Relaxed surfaces of FePd (P4/mmm)

Miller indices refer to the conventional cell with roughly a = 2.8 Å, c = 10.5 Å. A slab's termination, or an adsorbate's site, needn't be the most stable one. Unless it was free, the lattice is the bulk crystal's, which may come from another functional.

A (001) slab (6 Fe and 6 Pd atoms, net moment 19.3 μB), relaxed in r2SCAN with the first 6 atoms held:
12
Lattice="2.8849 0 0 0 2.8849 0 0 0 31.9735" pbc="T T F"
Fe 0 0 12.043
Fe 1.442 1.442 13.484
Pd 0 0 15.027
Pd 1.442 1.442 16.946
Pd 0 0 18.865
Fe 1.442 1.442 20.409
Pd 1.442 1.442 7.19
Pd 0 0 9.08
Fe 1.442 1.442 10.607
Fe 0 0 21.846
Fe 1.442 1.442 23.286
Pd 0 0 24.824
